Relaxed structures from a DFT study of these cases:
- SiCl4 adsorbed on bare Si(100), with buckled dimers (p(2×2))
- the reaction SiCl4 → SiCl3* + Cl* on bare Si(100), with buckled dimers (p(2×2))

They can include metastable forms and reference structures, such as a clean host or a free molecule. Learned potentials proposed many of the starting structures, and made any amorphous part.

A slab (Cl4H16Si57), relaxed in r2SCAN+rVV10 with the first 32 atoms held:
77
Lattice="10.8715 0 0 0 10.8715 0 0 0 27.5" pbc="T T F"
H 0.814 0.798 6.007
H 6.227 0.815 6
H 1.92 1.904 6.007
H 7.338 1.927 6
H 3.515 3.532 6.007
H 8.969 3.509 6
H 4.622 4.638 6.007
H 10.08 4.62 6
H 6.25 6.233 6.007
H 0.791 6.251 6
H 7.356 7.339 6.007
H 1.903 7.362 6
H 3.533 8.945 6
H 8.951 8.968 6.007
H 4.644 10.056 6
H 10.057 10.074 6.007
Si 0 0 6.928
Si 5.436 0 6.928
Si 2.718 2.718 6.928
Si 8.154 2.718 6.928
Si 0 5.436 6.928
Si 5.436 5.436 6.928
Si 2.718 8.154 6.928
Si 8.154 8.154 6.928
Si 4.077 1.359 8.287
Si 9.513 1.359 8.287
Si 1.359 4.077 8.287
Si 6.795 4.077 8.287
Si 4.077 6.795 8.287
Si 9.513 6.795 8.287
Si 1.359 9.513 8.287
Si 6.795 9.513 8.287
Si 8.144 0.009 9.644
Si 5.483 2.669 9.64
Si 10.825 2.766 9.644
Si 2.709 5.444 9.644
Si 8.166 5.427 9.643
Si 0.047 8.105 9.641
Si 5.388 8.202 9.643
Si 2.726 10.865 9.646
Si 1.338 1.388 10.905
Si 4.102 4.051 10.896
Si 6.778 6.822 10.896
Si 9.537 9.489 10.897
Si 6.816 1.336 11.099
Si 9.49 4.101 11.102
Si 1.379 6.77 11.099
Si 4.052 9.537 11.101
Si 2.721 2.724 12.235
Si 5.445 5.434 12.212
Si 8.155 8.159 12.228
Si 0.002 10.869 12.221
Si 5.432 0.004 12.509
Si 8.148 2.722 12.505
Si 10.869 5.438 12.514
Si 2.716 8.149 12.503
Si 9.654 1.354 13.745
Si 4.23 6.779 13.731
Si 4.089 1.523 13.769
Si 1.352 3.925 13.769
Si 6.637 4.076 13.761
Si 9.514 6.953 13.766
Si 6.778 9.356 13.761
Si 1.208 9.508 13.755
Si 2.031 0.693 14.476
Si 3.41 4.734 14.51
Si 7.452 6.137 14.488
Si 8.838 10.17 14.481
Si 0.448 2.244 15.195
Si 5.001 3.165 15.25
Si 5.865 7.695 15.211
Si 10.418 8.615 15.215
Cl 2.415 6.541 17.028
Cl 10.219 5.285 17.225
Si 1.108 5.503 18.197
Cl 1.908 3.695 18.593
Cl 0.811 6.531 19.907

A slab (Cl4H16Si57), relaxed in r2SCAN+rVV10 with the first 32 atoms held:
77
Lattice="10.8715 0 0 0 10.8715 0 0 0 27.5" pbc="T T F"
H 0.814 0.798 6.007
H 6.227 0.815 6
H 1.92 1.904 6.007
H 7.338 1.927 6
H 3.515 3.532 6.007
H 8.969 3.509 6
H 4.622 4.638 6.007
H 10.08 4.62 6
H 6.25 6.233 6.007
H 0.791 6.251 6
H 7.356 7.339 6.007
H 1.903 7.362 6
H 3.533 8.945 6
H 8.951 8.968 6.007
H 4.644 10.056 6
H 10.057 10.074 6.007
Si 0 0 6.928
Si 5.436 0 6.928
Si 2.718 2.718 6.928
Si 8.154 2.718 6.928
Si 0 5.436 6.928
Si 5.436 5.436 6.928
Si 2.718 8.154 6.928
Si 8.154 8.154 6.928
Si 4.077 1.359 8.287
Si 9.513 1.359 8.287
Si 1.359 4.077 8.287
Si 6.795 4.077 8.287
Si 4.077 6.795 8.287
Si 9.513 6.795 8.287
Si 1.359 9.513 8.287
Si 6.795 9.513 8.287
Si 8.144 0.01 9.645
Si 5.484 2.67 9.64
Si 10.825 2.765 9.643
Si 2.709 5.446 9.645
Si 8.164 5.427 9.644
Si 0.047 8.107 9.641
Si 5.388 8.201 9.642
Si 2.727 10.862 9.644
Si 1.336 1.381 10.899
Si 4.102 4.052 10.896
Si 6.773 6.819 10.898
Si 9.537 9.49 10.9
Si 6.816 1.338 11.1
Si 9.49 4.099 11.101
Si 1.38 6.774 11.1
Si 4.054 9.536 11.101
Si -0.001 0 12.227
Si 2.718 2.717 12.221
Si 5.438 5.437 12.22
Si 8.154 8.155 12.226
Si 5.434 0.004 12.508
Si 8.15 2.721 12.508
Si 0 5.438 12.507
Si 2.717 8.154 12.508
Si 1.366 3.925 13.745
Si 4.23 6.789 13.746
Si 9.663 1.364 13.759
Si 4.079 1.518 13.762
Si 6.635 4.075 13.761
Si 9.511 6.945 13.762
Si 6.79 9.362 13.759
Si 1.209 9.515 13.763
Si 2.02 0.707 14.491
Si 3.41 4.745 14.526
Si 7.446 6.135 14.49
Si 8.85 10.175 14.492
Si 0.447 2.281 15.21
Si 5.001 3.153 15.242
Si 5.872 7.708 15.214
Si 10.422 8.603 15.216
Cl 2.243 5.906 17.052
Cl 2.785 3.012 18.559
Si 3.153 4.991 18.643
Cl 5.131 5.363 18.567
Cl 2.366 5.771 20.33

A slab (Cl4H16Si57), relaxed in r2SCAN+rVV10 with the first 32 atoms held:
77
Lattice="10.8715 0 0 0 10.8715 0 0 0 27.5" pbc="T T F"
H 0.814 0.798 6.007
H 6.227 0.815 6
H 1.92 1.904 6.007
H 7.338 1.927 6
H 3.515 3.532 6.007
H 8.969 3.509 6
H 4.622 4.638 6.007
H 10.08 4.62 6
H 6.25 6.233 6.007
H 0.791 6.251 6
H 7.356 7.339 6.007
H 1.903 7.362 6
H 3.533 8.945 6
H 8.951 8.968 6.007
H 4.644 10.056 6
H 10.057 10.074 6.007
Si 0 0 6.928
Si 5.436 0 6.928
Si 2.718 2.718 6.928
Si 8.154 2.718 6.928
Si 0 5.436 6.928
Si 5.436 5.436 6.928
Si 2.718 8.154 6.928
Si 8.154 8.154 6.928
Si 4.077 1.359 8.287
Si 9.513 1.359 8.287
Si 1.359 4.077 8.287
Si 6.795 4.077 8.287
Si 4.077 6.795 8.287
Si 9.513 6.795 8.287
Si 1.359 9.513 8.287
Si 6.795 9.513 8.287
Si 8.144 0.013 9.647
Si 5.477 2.684 9.643
Si 10.824 2.766 9.643
Si 2.705 5.446 9.647
Si 8.174 5.416 9.641
Si 0.035 8.113 9.643
Si 5.396 8.194 9.637
Si 2.725 10.865 9.645
Si 1.333 1.386 10.904
Si 4.099 4.064 10.915
Si 6.784 6.807 10.887
Si 9.526 9.491 10.915
Si 6.825 1.36 11.092
Si 9.497 4.093 11.113
Si 1.358 6.765 11.092
Si 4.061 9.529 11.086
Si 0.001 0.001 12.236
Si 2.717 2.718 12.236
Si 5.479 5.417 12.221
Si 8.173 8.112 12.221
Si 5.439 0.017 12.471
Si 8.154 2.725 12.533
Si 10.864 5.436 12.533
Si 2.702 8.151 12.471
Si 4.092 1.5 13.746
Si 4.16 6.732 13.689
Si 6.857 9.429 13.69
Si 1.218 9.498 13.745
Si 9.673 1.364 13.781
Si 1.353 3.916 13.782
Si 6.669 4.123 13.782
Si 9.467 6.922 13.782
Si 2.052 0.666 14.474
Si 3.43 4.668 14.503
Si 8.921 10.159 14.503
Si 5.95 7.638 14.914
Si 7.653 5.938 14.954
Si 0.491 2.226 15.206
Si 5.023 3.131 15.195
Si 10.459 8.568 15.195
Cl 5.307 8.278 16.781
Si 8.039 5.561 17.227
Cl 9.49 4.137 17.472
Cl 6.349 4.908 18.172
Cl 8.664 7.264 18.168

A slab (Cl4H16Si57), relaxed in r2SCAN+rVV10 with the first 32 atoms held:
77
Lattice="10.8715 0 0 0 10.8715 0 0 0 27.5" pbc="T T F"
H 0.814 0.798 6.007
H 6.227 0.815 6
H 1.92 1.904 6.007
H 7.338 1.927 6
H 3.515 3.532 6.007
H 8.969 3.509 6
H 4.622 4.638 6.007
H 10.08 4.62 6
H 6.25 6.233 6.007
H 0.791 6.251 6
H 7.356 7.339 6.007
H 1.903 7.362 6
H 3.533 8.945 6
H 8.951 8.968 6.007
H 4.644 10.056 6
H 10.057 10.074 6.007
Si 0 0 6.928
Si 5.436 0 6.928
Si 2.718 2.718 6.928
Si 8.154 2.718 6.928
Si 0 5.436 6.928
Si 5.436 5.436 6.928
Si 2.718 8.154 6.928
Si 8.154 8.154 6.928
Si 4.077 1.359 8.287
Si 9.513 1.359 8.287
Si 1.359 4.077 8.287
Si 6.795 4.077 8.287
Si 4.077 6.795 8.287
Si 9.513 6.795 8.287
Si 1.359 9.513 8.287
Si 6.795 9.513 8.287
Si 8.143 0.005 9.646
Si 5.481 2.68 9.641
Si 10.825 2.765 9.641
Si 2.714 5.447 9.646
Si 8.171 5.419 9.643
Si 0.038 8.109 9.641
Si 5.391 8.199 9.638
Si 2.722 10.868 9.647
Si 1.329 1.389 10.91
Si 4.106 4.061 10.914
Si 6.779 6.811 10.888
Si 9.529 9.484 10.915
Si 6.818 1.345 11.087
Si 9.497 4.092 11.107
Si 1.373 6.772 11.086
Si 4.056 9.534 11.088
Si 10.861 0 12.238
Si 2.72 2.729 12.238
Si 5.456 5.449 12.235
Si 8.141 8.134 12.236
Si 5.423 0.025 12.479
Si 8.167 2.698 12.51
Si 0.021 5.422 12.51
Si 2.694 8.166 12.479
Si 4.069 1.509 13.748
Si 4.157 6.777 13.714
Si 6.813 9.433 13.715
Si 1.21 9.523 13.748
Si 9.673 1.357 13.794
Si 1.362 3.917 13.793
Si 6.656 4.045 13.763
Si 9.544 6.932 13.764
Si 2.044 0.675 14.541
Si 3.421 4.723 14.533
Si 7.549 6.039 14.525
Si 8.866 10.17 14.532
Si 5.899 7.69 15
Si 5.003 3.134 15.227
Si 10.454 8.589 15.222
Si 0.457 2.262 15.259
Cl 3.934 9.66 16.206
Si 5.314 8.269 17.269
Cl 4.781 6.236 17.579
Cl 7.35 8.786 17.589
Cl 4.642 8.938 19.129

A slab (Cl4H16Si57), relaxed in r2SCAN+rVV10 with the first 32 atoms held:
77
Lattice="10.8715 0 0 0 10.8715 0 0 0 27.5" pbc="T T F"
H 0.814 0.798 6.007
H 6.227 0.815 6
H 1.92 1.904 6.007
H 7.338 1.927 6
H 3.515 3.532 6.007
H 8.969 3.509 6
H 4.622 4.638 6.007
H 10.08 4.62 6
H 6.25 6.233 6.007
H 0.791 6.251 6
H 7.356 7.339 6.007
H 1.903 7.362 6
H 3.533 8.945 6
H 8.951 8.968 6.007
H 4.644 10.056 6
H 10.057 10.074 6.007
Si 0 0 6.928
Si 5.436 0 6.928
Si 2.718 2.718 6.928
Si 8.154 2.718 6.928
Si 0 5.436 6.928
Si 5.436 5.436 6.928
Si 2.718 8.154 6.928
Si 8.154 8.154 6.928
Si 4.077 1.359 8.287
Si 9.513 1.359 8.287
Si 1.359 4.077 8.287
Si 6.795 4.077 8.287
Si 4.077 6.795 8.287
Si 9.513 6.795 8.287
Si 1.359 9.513 8.287
Si 6.795 9.513 8.287
Si 8.143 0.011 9.644
Si 5.478 2.68 9.643
Si 10.827 2.763 9.643
Si 2.707 5.447 9.644
Si 8.173 5.417 9.642
Si 0.038 8.112 9.643
Si 5.393 8.197 9.639
Si 2.724 10.866 9.647
Si 1.333 1.385 10.91
Si 4.097 4.061 10.91
Si 6.78 6.81 10.887
Si 9.529 9.494 10.911
Si 6.82 1.348 11.092
Si 9.499 4.092 11.109
Si 1.37 6.77 11.092
Si 4.058 9.532 11.092
Si 2.721 2.72 12.238
Si 5.47 5.417 12.214
Si 8.172 8.12 12.216
Si 10.87 10.87 12.24
Si 5.427 0.018 12.488
Si 8.154 2.712 12.517
Si 0.007 5.435 12.518
Si 2.7 8.163 12.488
Si 4.164 6.737 13.698
Si 6.854 9.428 13.7
Si 9.67 1.364 13.782
Si 4.078 1.509 13.766
Si 1.358 3.92 13.781
Si 6.665 4.104 13.751
Si 9.486 6.925 13.752
Si 1.21 9.512 13.767
Si 2.025 0.694 14.503
Si 3.434 4.676 14.515
Si 8.916 10.159 14.515
Si 7.702 5.887 14.899
Si 5.999 7.592 14.894
Si 0.453 2.268 15.237
Si 5.035 3.142 15.211
Si 10.448 8.556 15.211
Cl 8.198 5.39 16.852
Cl 3.907 9.708 16.886
Si 5.336 8.229 17.02
Cl 4.508 6.657 18.025
Cl 6.905 8.979 18.087

A slab (Cl4H16Si57), relaxed in r2SCAN+rVV10 with the first 32 atoms held:
77
Lattice="10.8715 0 0 0 10.8715 0 0 0 27.5" pbc="T T F"
H 0.814 0.798 6.007
H 6.227 0.815 6
H 1.92 1.904 6.007
H 7.338 1.927 6
H 3.515 3.532 6.007
H 8.969 3.509 6
H 4.622 4.638 6.007
H 10.08 4.62 6
H 6.25 6.233 6.007
H 0.791 6.251 6
H 7.356 7.339 6.007
H 1.903 7.362 6
H 3.533 8.945 6
H 8.951 8.968 6.007
H 4.644 10.056 6
H 10.057 10.074 6.007
Si 0 0 6.928
Si 5.436 0 6.928
Si 2.718 2.718 6.928
Si 8.154 2.718 6.928
Si 0 5.436 6.928
Si 5.436 5.436 6.928
Si 2.718 8.154 6.928
Si 8.154 8.154 6.928
Si 4.077 1.359 8.287
Si 9.513 1.359 8.287
Si 1.359 4.077 8.287
Si 6.795 4.077 8.287
Si 4.077 6.795 8.287
Si 9.513 6.795 8.287
Si 1.359 9.513 8.287
Si 6.795 9.513 8.287
Si 8.142 0.014 9.643
Si 5.473 2.69 9.641
Si 10.834 2.759 9.643
Si 8.17 5.414 9.642
Si 2.704 5.452 9.647
Si 0.04 8.114 9.641
Si 5.401 8.182 9.645
Si 2.724 10.863 9.645
Si 1.34 1.38 10.917
Si 4.093 4.067 10.916
Si 6.774 6.783 10.911
Si 9.528 9.494 10.905
Si 6.817 1.36 11.083
Si 9.507 4.096 11.098
Si 1.368 6.779 11.098
Si 4.056 9.522 11.079
Si 2.705 2.742 12.233
Si 8.176 8.112 12.204
Si 10.862 10.87 12.244
Si 5.429 5.429 12.258
Si 5.436 0.006 12.453
Si 8.172 2.711 12.503
Si 0.004 5.435 12.515
Si 2.705 8.171 12.498
Si 4.041 1.447 13.723
Si 4.135 6.732 13.731
Si 6.86 9.423 13.66
Si 9.672 1.372 13.787
Si 1.394 3.949 13.752
Si 6.736 4.136 13.751
Si 9.497 6.932 13.751
Si 1.205 9.517 13.77
Si 1.978 0.71 14.505
Si 8.899 10.172 14.511
Si 4.905 3.257 14.923
Si 3.185 4.936 14.919
Si 7.685 5.956 14.876
Si 5.978 7.629 14.901
Si 0.448 2.316 15.214
Si 10.441 8.57 15.205
Cl 2.641 5.489 16.844
Cl 3.551 9.321 16.92
Si 5.451 8.532 16.983
Cl 6.726 10.089 17.421
Cl 5.556 7.204 18.523

A slab (Cl4H16Si57), relaxed in r2SCAN+rVV10 with the first 32 atoms held:
77
Lattice="10.8715 0 0 0 10.8715 0 0 0 27.5" pbc="T T F"
H 0.814 0.797 6.007
H 6.227 0.815 6
H 1.92 1.904 6.007
H 7.338 1.927 6
H 3.515 3.532 6.007
H 8.969 3.509 6
H 4.622 4.638 6.007
H 10.08 4.62 6
H 6.25 6.233 6.007
H 0.791 6.251 6
H 7.356 7.339 6.007
H 1.903 7.362 6
H 3.533 8.945 6
H 8.951 8.968 6.007
H 4.644 10.056 6
H 10.057 10.074 6.007
Si 0 0 6.928
Si 5.436 0 6.928
Si 2.718 2.718 6.928
Si 8.154 2.718 6.928
Si 0 5.436 6.928
Si 5.436 5.436 6.928
Si 2.718 8.154 6.928
Si 8.154 8.154 6.928
Si 4.077 1.359 8.287
Si 9.513 1.359 8.287
Si 1.359 4.077 8.287
Si 6.795 4.077 8.287
Si 4.077 6.795 8.287
Si 9.513 6.795 8.287
Si 1.359 9.513 8.287
Si 6.795 9.513 8.287
Si 8.142 0.009 9.643
Si 5.483 2.67 9.642
Si 10.825 2.766 9.643
Si 2.709 5.444 9.645
Si 8.165 5.426 9.644
Si 0.046 8.107 9.644
Si 5.39 8.2 9.644
Si 2.727 10.862 9.645
Si 1.335 1.382 10.902
Si 4.1 4.051 10.901
Si 6.776 6.817 10.901
Si 9.529 9.49 10.9
Si 6.817 1.335 11.1
Si 9.492 4.101 11.101
Si 1.383 6.773 11.1
Si 4.054 9.535 11.101
Si 10.864 0.001 12.221
Si 2.719 2.715 12.231
Si 5.44 5.434 12.222
Si 8.154 8.153 12.232
Si 5.434 0 12.509
Si 8.153 2.719 12.504
Si 0.004 5.438 12.509
Si 2.718 8.154 12.509
Si 1.204 9.519 13.749
Si 9.665 1.367 13.758
Si 4.082 1.51 13.768
Si 1.362 3.927 13.761
Si 6.642 4.071 13.758
Si 4.232 6.789 13.75
Si 9.522 6.948 13.765
Si 6.789 9.36 13.765
Si 2.018 0.704 14.488
Si 3.423 4.735 14.499
Si 7.462 6.128 14.483
Si 8.847 10.182 14.487
Si 0.447 2.277 15.224
Si 4.999 3.159 15.233
Si 5.887 7.69 15.214
Si 10.423 8.618 15.212
Cl 1.981 6.225 17.038
Cl 2.998 9.402 17.103
Si 2.477 7.798 18.231
Cl 4.044 7.274 19.387
Cl 0.885 8.268 19.375

A slab (Cl4H16Si57), relaxed in r2SCAN+rVV10 with the first 32 atoms held:
77
Lattice="10.8715 0 0 0 10.8715 0 0 0 27.5" pbc="T T F"
H 0.814 0.798 6.007
H 6.227 0.815 6
H 1.92 1.904 6.007
H 7.338 1.927 6
H 3.515 3.532 6.007
H 8.969 3.509 6
H 4.622 4.638 6.007
H 10.08 4.62 6
H 6.25 6.233 6.007
H 0.791 6.251 6
H 7.356 7.339 6.007
H 1.903 7.362 6
H 3.533 8.945 6
H 8.951 8.968 6.007
H 4.644 10.056 6
H 10.057 10.074 6.007
Si 0 0 6.928
Si 5.436 0 6.928
Si 2.718 2.718 6.928
Si 8.154 2.718 6.928
Si 0 5.436 6.928
Si 5.436 5.436 6.928
Si 2.718 8.154 6.928
Si 8.154 8.154 6.928
Si 4.077 1.359 8.287
Si 9.513 1.359 8.287
Si 1.359 4.077 8.287
Si 6.795 4.077 8.287
Si 4.077 6.795 8.287
Si 9.513 6.795 8.287
Si 1.359 9.513 8.287
Si 6.795 9.513 8.287
Si 8.143 0.011 9.644
Si 5.474 2.676 9.643
Si 10.829 2.761 9.639
Si 2.708 5.446 9.644
Si 8.16 5.43 9.647
Si 0.043 8.116 9.643
Si 5.391 8.199 9.643
Si 2.737 10.853 9.643
Si 1.344 1.375 10.887
Si 4.093 4.058 10.91
Si 6.769 6.821 10.91
Si 9.533 9.497 10.91
Si 6.806 1.334 11.092
Si 9.494 4.096 11.092
Si 1.385 6.784 11.092
Si 4.063 9.527 11.109
Si 2.737 2.684 12.215
Si 5.434 5.434 12.239
Si 8.156 8.156 12.239
Si 0.034 10.853 12.215
Si 5.442 -0.001 12.518
Si 8.136 2.727 12.488
Si 10.863 5.454 12.488
Si 2.719 8.148 12.518
Si 9.599 1.3 13.699
Si 1.419 3.991 13.699
Si 4.05 1.489 13.752
Si 6.645 4.075 13.767
Si 4.235 6.799 13.783
Si 9.514 6.945 13.765
Si 6.792 9.355 13.782
Si 1.229 9.54 13.752
Si 3.482 4.72 14.514
Si 7.46 6.13 14.501
Si 8.87 10.109 14.514
Si 2.266 0.452 14.899
Si 0.562 2.156 14.895
Si 5.014 3.117 15.212
Si 5.888 7.702 15.239
Si 10.472 8.576 15.211
Cl 9.333 4.266 16.889
Cl 2.764 10.826 16.851
Si 10.783 2.806 17.02
Cl 9.988 1.235 18.054
Cl 1.484 3.588 18.06
